Relaxed point defects in TaHf4C4N (C2/m)

Each is one defect in a periodic cell, named by the atoms that it adds and removes. Nearby atoms may have rearranged, and its site needn't be the most stable one. Unless it was free, the lattice is the bulk crystal's, which may come from another functional.

Cu in place of one Hf atom (C32CuHf31N8Ta8), relaxed in r2SCAN:
80
Lattice="3.9034 -6.4763 -6.8958 -3.9034 -6.4763 6.8958 -2.9384 0 -13.7987" pbc="T T T"
N -0.977 -6.476 -17.247
Hf -0.022 -6.476 -15.166
C -1.52 -8.096 -14.477
C -1.52 -4.857 -14.477
Ta -2.936 -9.726 -13.794
Ta -2.936 -3.227 -13.794
C 1.008 -6.476 -13.125
Hf -0.477 -8.1 -12.431
Hf -0.477 -4.852 -12.431
C -1.972 -6.476 -11.75
C -1.967 -9.726 -11.749
C -1.967 -3.226 -11.749
Hf 1.98 -6.476 -11.065
Hf -3.361 -11.366 -11.036
Hf -3.396 -8.105 -11.046
Hf -3.396 -4.848 -11.046
Hf -3.361 -1.587 -11.036
N -4.887 -9.712 -10.352
N 0.489 -8.085 -10.356
N 0.489 -4.867 -10.356
N -4.887 -3.241 -10.352
Hf -0.99 -9.767 -9.659
Hf -1.002 -6.476 -9.651
Hf -0.99 -3.186 -9.659
C -2.426 -8.096 -8.952
C 2.942 -6.476 -8.951
C -2.426 -4.856 -8.952
C -2.483 -11.281 -8.924
C -2.483 -1.672 -8.924
Hf -3.929 -9.708 -8.261
Hf 1.447 -8.1 -8.277
Hf -3.924 -6.476 -8.256
Hf 1.447 -4.852 -8.277
Hf -3.929 -3.244 -8.261
C -0.04 -9.725 -7.59
C -5.41 -8.097 -7.586
C -0.042 -6.476 -7.585
C -5.41 -4.856 -7.586
C -0.04 -3.228 -7.59
Ta -1.462 -11.347 -6.939
Ta -1.471 -8.1 -6.901
Ta 3.894 -6.476 -6.904
Ta -1.471 -4.853 -6.901
Ta -1.462 -1.606 -6.939
C -2.891 -9.711 -6.224
C 2.479 -8.096 -6.22
C -2.894 -6.476 -6.215
C 2.479 -4.857 -6.22
C -2.891 -3.241 -6.224
Hf 0.995 -9.717 -5.544
Hf -4.382 -8.072 -5.498
Hf 0.991 -6.476 -5.534
Hf -4.382 -4.881 -5.498
Hf 0.995 -3.236 -5.544
C -0.486 -11.343 -4.856
C -0.494 -8.096 -4.859
C -5.894 -6.476 -4.928
C -0.494 -4.857 -4.859
C -0.486 -1.61 -4.856
Hf -1.916 -9.726 -4.165
Hf -1.916 -3.227 -4.165
Hf -1.98 -6.476 -4.132
N -3.333 -8.187 -3.503
N -3.333 -4.765 -3.503
Hf 0.471 -11.336 -2.754
Hf 0.465 -8.1 -2.757
Hf 0.465 -4.852 -2.757
Hf 0.471 -1.616 -2.754
Cu -5.253 -6.476 -2.293
C -0.96 -9.718 -2.056
C -0.973 -6.476 -2.056
C -0.96 -3.235 -2.056
Hf -2.485 -8.081 -1.408
Hf -2.485 -4.871 -1.408
C -3.932 -6.476 -0.66
Ta -0.013 -6.476 -0.012
C -1.421 -8.097 0.67
C -1.421 -4.855 0.67
Hf -2.905 -6.476 1.354
N -1.949 -6.476 3.436

Cu in place of one Ta atom (C32CuHf32N8Ta7), relaxed in r2SCAN:
80
Lattice="3.9034 -6.4763 -6.8958 -3.9034 -6.4763 6.8958 -2.9384 0 -13.7987" pbc="T T T"
N -0.977 -6.48 -17.261
N -0.982 -3.244 -17.247
Hf -0.014 -6.482 -15.181
C -1.509 -8.089 -14.486
C -1.506 -4.874 -14.487
Cu -2.836 -12.52 -13.577
C 1.009 -6.481 -13.125
Hf -0.489 -8.1 -12.443
Hf -0.491 -4.855 -12.446
C -1.968 -9.715 -11.754
C -1.978 -6.478 -11.754
C -1.971 -3.237 -11.759
Hf -3.389 -11.353 -11.072
Hf 1.942 -6.479 -11.061
Hf -3.388 -1.595 -11.104
Hf -3.409 -8.101 -11.044
Hf -3.411 -4.851 -11.046
N 0.473 -8.102 -10.359
N 0.472 -4.858 -10.356
N -4.896 -6.482 -10.339
Hf -0.99 -9.718 -9.652
Hf -0.996 -3.235 -9.659
Hf -0.998 -6.479 -9.647
C 2.888 -6.484 -9.046
C -2.424 -1.622 -8.951
C -2.42 -11.34 -8.948
C -2.428 -8.098 -8.95
C -2.429 -4.861 -8.95
Hf -3.906 -9.741 -8.286
Hf -3.956 -6.487 -8.26
Hf -3.913 -3.227 -8.284
Hf 1.487 -8.085 -8.235
Hf 1.481 -4.88 -8.242
C -0.042 -9.72 -7.577
C -5.365 -8.185 -7.61
C -0.035 -6.48 -7.574
C -5.353 -4.786 -7.61
C -0.041 -3.242 -7.579
Ta -1.467 -11.344 -6.9
Ta -1.465 -8.106 -6.899
Ta -1.462 -4.858 -6.902
Ta -1.466 -1.62 -6.901
C -2.894 -9.719 -6.224
C 2.428 -8.186 -6.199
C -2.897 -6.479 -6.226
C 2.421 -4.785 -6.189
C -2.89 -3.238 -6.224
Hf -4.419 -8.087 -5.572
Hf -4.397 -4.867 -5.554
Hf 0.971 -9.743 -5.512
Hf 1.022 -6.488 -5.542
Hf 0.981 -3.226 -5.515
C -0.515 -11.342 -4.852
C -0.506 -8.101 -4.85
C -0.505 -4.861 -4.851
C -0.512 -1.622 -4.857
C -5.828 -6.476 -4.771
Hf -1.933 -6.482 -4.154
Hf -1.943 -9.724 -4.146
Hf -1.937 -3.234 -4.144
N -3.409 -8.102 -3.447
N -3.407 -4.856 -3.447
Hf 0.474 -8.108 -2.757
Hf -4.884 -6.477 -2.753
Hf 0.472 -4.852 -2.753
Hf 0.444 -11.375 -2.711
Hf 0.448 -1.591 -2.7
C -0.963 -9.722 -2.042
C -0.958 -6.479 -2.048
C -0.965 -3.24 -2.046
Hf -2.448 -8.103 -1.359
Hf -2.447 -4.855 -1.356
C -3.945 -6.481 -0.684
Ta 0.001 -9.737 -0.004
Ta 0 -6.47 -0.002
Ta 0.001 -3.198 -0.004
C -1.426 -8.088 0.684
C -1.431 -4.874 0.686
Hf -2.923 -6.481 1.379
N -1.95 -3.241 3.447

Cu in place of one C atom (C31CuHf32N8Ta8), relaxed in r2SCAN:
80
Lattice="3.9034 -6.4763 -6.8958 -3.9034 -6.4763 6.8958 -2.9384 0 -13.7987" pbc="T T T"
Hf -0.002 -6.476 -15.153
C -1.512 -8.098 -14.479
C -1.512 -4.854 -14.479
Ta -2.934 -9.708 -13.79
Ta -2.934 -3.245 -13.79
C 0.995 -6.476 -13.107
Hf -0.495 -8.083 -12.42
Hf -0.495 -4.87 -12.42
C -1.97 -9.717 -11.749
C -1.97 -6.476 -11.743
C -1.97 -3.235 -11.749
Hf -3.381 -8.108 -11.05
Hf 1.983 -6.476 -11.069
Hf -3.381 -4.845 -11.05
Hf -3.422 -11.321 -11.045
Hf -3.422 -1.632 -11.045
N -4.886 -9.713 -10.353
N -4.886 -3.239 -10.353
N 0.479 -8.09 -10.345
N -4.884 -6.476 -10.339
N 0.479 -4.863 -10.345
Hf -1.002 -6.476 -9.652
Hf -1.003 -9.727 -9.638
Hf -1.003 -3.225 -9.638
C -2.448 -11.328 -8.959
C -2.448 -1.624 -8.959
C -2.435 -8.09 -8.949
C 2.938 -6.476 -8.949
C -2.435 -4.863 -8.949
Hf -3.938 -9.713 -8.276
Hf 1.439 -8.081 -8.261
Hf -3.926 -6.476 -8.27
Hf 1.439 -4.872 -8.261
Hf -3.938 -3.239 -8.276
C -0.044 -9.696 -7.58
C -5.417 -8.084 -7.584
C -0.043 -6.476 -7.58
C -5.417 -4.868 -7.584
C -0.044 -3.257 -7.58
Ta -1.46 -8.077 -6.908
Ta -6.837 -6.476 -6.899
Ta -1.46 -4.875 -6.908
Ta -1.572 -11.194 -6.849
Ta -1.572 -1.759 -6.849
C -2.916 -9.695 -6.213
C 2.479 -8.091 -6.218
C -2.899 -6.476 -6.222
C 2.479 -4.861 -6.218
C -2.916 -3.258 -6.213
Hf -4.384 -8.109 -5.55
Hf -4.384 -4.844 -5.55
Hf 0.981 -9.722 -5.54
Hf 0.984 -6.476 -5.532
Hf 0.981 -3.23 -5.54
C -0.497 -8.088 -4.852
C -5.888 -6.476 -4.868
C -0.497 -4.864 -4.852
C -0.504 -11.325 -4.838
C -0.504 -1.627 -4.838
Hf -1.935 -9.708 -4.147
Hf -1.938 -6.476 -4.136
Hf -1.935 -3.244 -4.147
N -3.42 -8.101 -3.464
N 1.954 -6.476 -3.457
N -3.42 -4.852 -3.464
Hf -4.953 -6.476 -2.895
Hf 0.479 -8.08 -2.761
Hf 0.479 -4.872 -2.761
Hf 0.455 -11.318 -2.741
Hf 0.455 -1.635 -2.741
C -0.955 -9.725 -2.05
C -0.952 -6.476 -2.058
C -0.955 -3.227 -2.05
Hf -2.36 -8.186 -1.408
Hf -2.36 -4.767 -1.408
Cu -3.974 -6.476 -0.661
Ta 0.001 -6.476 -0.006
C -1.415 -8.101 0.689
C -1.415 -4.852 0.689
Hf -2.826 -6.476 1.495

Cu in place of one N atom (C32CuHf32N7Ta8), relaxed in r2SCAN:
80
Lattice="3.9034 -6.4763 -6.8958 -3.9034 -6.4763 6.8958 -2.9384 0 -13.7987" pbc="T T T"
Ta 0.965 -6.475 -20.67
Cu -0.983 -6.474 -17.246
Hf 0.043 -6.474 -15.038
C -1.511 -8.094 -14.462
C -1.511 -4.855 -14.462
Ta -2.936 -9.713 -13.798
Ta -2.936 -3.236 -13.798
C 1.02 -6.475 -13.093
Hf -0.486 -8.103 -12.425
Hf -0.486 -4.846 -12.425
C -1.949 -9.694 -11.749
C -1.969 -6.475 -11.747
C -1.949 -3.255 -11.749
Hf -3.315 -11.228 -11.087
Hf 1.972 -6.475 -11.054
Hf -3.315 -1.721 -11.087
Hf -3.408 -8.077 -11.045
Hf -3.409 -4.871 -11.044
N -4.887 -9.666 -10.349
N 0.485 -8.084 -10.347
N -4.887 -6.474 -10.35
N 0.486 -4.865 -10.347
N -4.887 -3.283 -10.349
Hf -0.99 -9.703 -9.636
Hf -1.002 -6.475 -9.639
Hf -0.99 -3.246 -9.636
C -2.436 -8.088 -8.951
C -2.436 -4.861 -8.951
C -2.41 -11.317 -8.936
C 2.94 -6.474 -8.946
C -2.41 -1.632 -8.936
Hf -3.923 -9.722 -8.274
Hf 1.457 -8.103 -8.268
Hf -3.921 -6.474 -8.259
Hf 1.457 -4.846 -8.268
Hf -3.923 -3.227 -8.274
C -0.036 -9.711 -7.575
C -5.408 -8.091 -7.583
C -0.049 -6.474 -7.6
C -5.408 -4.858 -7.583
C -0.036 -3.238 -7.575
Ta -1.456 -11.322 -6.915
Ta -1.477 -8.103 -6.882
Ta -1.477 -4.846 -6.882
Ta -1.455 -1.628 -6.915
C -2.896 -9.714 -6.222
C 2.483 -8.093 -6.23
C -2.888 -6.475 -6.219
C 2.483 -4.855 -6.23
C -2.896 -3.235 -6.222
Hf 0.929 -6.475 -5.654
Hf 0.991 -9.703 -5.522
Hf -4.369 -8.088 -5.541
Hf -4.368 -4.862 -5.541
Hf 0.991 -3.246 -5.522
C -0.521 -8.108 -4.86
C -5.849 -6.475 -4.867
C -0.521 -4.841 -4.86
C -0.497 -11.338 -4.846
C -0.497 -1.611 -4.846
Hf -1.942 -9.722 -4.161
Hf -1.942 -3.227 -4.161
Hf -1.92 -6.474 -4.138
N -3.417 -8.095 -3.451
N -3.418 -4.854 -3.45
Hf 0.476 -11.348 -2.752
Hf -4.914 -6.475 -2.762
Hf 0.476 -1.601 -2.752
Hf 0.384 -8.197 -2.708
Hf 0.384 -4.751 -2.708
C -0.983 -9.732 -2.048
C -0.986 -6.475 -2.034
C -0.983 -3.218 -2.048
Hf -2.467 -8.088 -1.359
Hf -2.467 -4.861 -1.36
C -3.947 -6.475 -0.681
Ta 0.006 -6.475 -0.022
C -1.428 -8.091 0.682
C -1.428 -4.858 0.682
Hf -2.914 -6.474 1.358
